Relaxed structures: GaTaO4

The amount of Zr in GaTaO4 was varied, by putting it in place of one Ga atom in cells of 48 and 24 atoms. In each cell the atoms and the lattice relaxed.

Zr substituting for Ga in GaTaO4 (P2/c), 12.5% Zr, relaxed in r2SCAN:
{"group": "C2", "cell": {"a": 13.634, "b": 11.185, "c": 9.268, "beta": 132.73}, "sites": [["Ga", "2a", 0, 0.0419, 0], ["Ga", "2a", 0, 0.5454, 0], ["Ga", "2b", 0, 0.0485, 0.5], ["Ga", "4c", 0.2465, 0.206, 0.246], ["Ga", "4c", 0.2491, 0.2078, 0.7494], ["O", "4c", 0.0817, 0.9328, 0.7145], ["O", "4c", 0.0824, 0.1812, 0.1949], ["O", "4c", 0.0838, 0.433, 0.2196], ["O", "4c", 0.0849, 0.1829, 0.7004], ["O", "4c", 0.0849, 0.932, 0.2215], ["O", "4c", 0.0856, 0.6829, 0.1989], ["O", "4c", 0.087, 0.6857, 0.7017], ["O", "4c", 0.0917, 0.4286, 0.7359], ["O", "4c", 0.1604, 0.3198, 0.5257], ["O", "4c", 0.1641, 0.8173, 0.0267], ["O", "4c", 0.1648, 0.0685, 0.552], ["O", "4c", 0.1652, 0.0661, 0.0499], ["O", "4c", 0.1656, 0.5679, 0.052], ["O", "4c", 0.1659, 0.3173, 0.0328], ["O", "4c", 0.1672, 0.8163, 0.531], ["O", "4c", 0.1727, 0.5707, 0.5535], ["Ta", "4c", 0.0013, 0.2847, 0.7559], ["Ta", "4c", 0.0014, 0.7872, 0.2486], ["Ta", "4c", 0.2432, 0.964, 0.986], ["Ta", "4c", 0.2476, 0.9612, 0.5038], ["Zr", "2b", 0, 0.5366, 0.5]]}

Zr substituting for Ga in GaTaO4 (P2/c), 12.5% Zr, relaxed in PBEsol:
{"group": "C2", "cell": {"a": 13.623, "b": 11.185, "c": 9.269, "beta": 132.71}, "sites": [["Ga", "2a", 0, 0.0419, 0], ["Ga", "2a", 0, 0.5458, 0], ["Ga", "2b", 0, 0.0488, 0.5], ["Ga", "4c", 0.2466, 0.2059, 0.2458], ["Ga", "4c", 0.2491, 0.2075, 0.7495], ["O", "4c", 0.0816, 0.9324, 0.7144], ["O", "4c", 0.0822, 0.1813, 0.1949], ["O", "4c", 0.0838, 0.4327, 0.2197], ["O", "4c", 0.0845, 0.1832, 0.7003], ["O", "4c", 0.0853, 0.683, 0.1989], ["O", "4c", 0.0853, 0.9317, 0.222], ["O", "4c", 0.086, 0.6854, 0.7005], ["O", "4c", 0.0917, 0.4288, 0.7354], ["O", "4c", 0.1604, 0.3201, 0.5257], ["O", "4c", 0.1639, 0.8176, 0.0262], ["O", "4c", 0.1653, 0.0683, 0.5522], ["O", "4c", 0.1654, 0.0661, 0.0501], ["O", "4c", 0.1659, 0.3178, 0.0324], ["O", "4c", 0.1659, 0.5678, 0.0519], ["O", "4c", 0.1671, 0.8165, 0.5308], ["O", "4c", 0.1722, 0.5705, 0.553], ["Ta", "4c", 0.001, 0.2855, 0.7556], ["Ta", "4c", 0.0013, 0.7878, 0.249], ["Ta", "4c", 0.2431, 0.9632, 0.986], ["Ta", "4c", 0.248, 0.9606, 0.5038], ["Zr", "2b", 0, 0.5364, 0.5]]}

Zr substituting for Ga in GaTaO4 (P2/c), 25% Zr, relaxed in r2SCAN:
24
Lattice="-4.6572 0 -5.0901 4.6581 0 -5.0087 4.6577 -5.6258 0.0407" pbc="T T T"
Ga 0.008 -0.935 -8.937
Ta 2.33 -3.799 -8.816
O 5.751 -5.011 -8.023
O 1.253 -2.144 -7.988
O 3.357 -3.408 -7.177
O -1.048 -0.684 -7.246
Zr 4.658 -4.693 -6.271
Ta 2.265 -1.821 -6.32
O 1.273 -3.471 -5.453
O -3.581 -0.659 -5.549
O 5.959 -3.408 -5.365
O 1.049 -0.684 -5.378
O 3.387 -2.182 -4.66
O 8.247 -4.962 -4.572
O -1.252 -2.144 -4.635
O 3.565 -5.011 -4.519
Ta 2.329 -3.741 -3.767
Ga -0.007 -0.935 -3.687
O 5.727 -4.962 -2.88
O 1.272 -2.182 -2.874
O 3.385 -3.471 -2.08
O -1.076 -0.659 -2.066
Ga 4.658 -4.723 -1.222
Ta 2.393 -1.821 -1.214

Zr substituting for Ga in GaTaO4 (P2/c), 25% Zr, relaxed in PBEsol:
24
Lattice="-4.6589 0 -5.0875 4.653 0 -4.9999 4.656 -5.626 0.0438" pbc="T T T"
Ga 0.003 -0.934 -8.926
Ta 2.323 -3.792 -8.805
O 5.743 -5.01 -8.006
O 1.249 -2.149 -7.977
O 3.357 -3.408 -7.166
O -1.051 -0.68 -7.229
Zr 4.652 -4.692 -6.261
Ta 2.258 -1.828 -6.308
O -3.58 -0.659 -5.551
O 1.268 -3.468 -5.443
O 5.948 -3.408 -5.356
O 1.043 -0.68 -5.38
O 3.379 -2.185 -4.653
O 8.238 -4.962 -4.559
O -1.257 -2.149 -4.633
O 3.561 -5.01 -4.515
Ta 2.326 -3.738 -3.761
Ga -0.01 -0.934 -3.683
O 5.725 -4.962 -2.876
O 1.273 -2.185 -2.869
O 3.383 -3.468 -2.079
O -1.08 -0.659 -2.058
Ga 4.655 -4.725 -1.217
Ta 2.394 -1.828 -1.213

Zr substituting for Ga in GaTaO4 (P2/c), 25% Zr, relaxed in HSE06:
24
Lattice="-4.6593 0 -5.0894 4.6524 0 -5.0009 4.6558 -5.6245 0.0443" pbc="T T T"
Ga -0.004 -0.935 -8.93
Ta 2.322 -3.793 -8.807
O 5.74 -5 -8.01
O 1.252 -2.142 -7.98
O 3.356 -3.41 -7.169
O -1.054 -0.683 -7.229
Zr 4.652 -4.701 -6.262
Ta 2.262 -1.828 -6.316
O -3.585 -0.664 -5.549
O 1.276 -3.47 -5.445
O 5.947 -3.41 -5.355
O 1.046 -0.683 -5.384
O 3.372 -2.182 -4.653
O 8.241 -4.955 -4.559
O -1.261 -2.142 -4.633
O 3.563 -5 -4.515
Ta 2.325 -3.74 -3.762
Ga -0.004 -0.935 -3.683
O 5.722 -4.955 -2.875
O 1.279 -2.182 -2.871
O 3.375 -3.47 -2.078
O -1.076 -0.664 -2.063
Ga 4.655 -4.724 -1.217
Ta 2.388 -1.828 -1.207
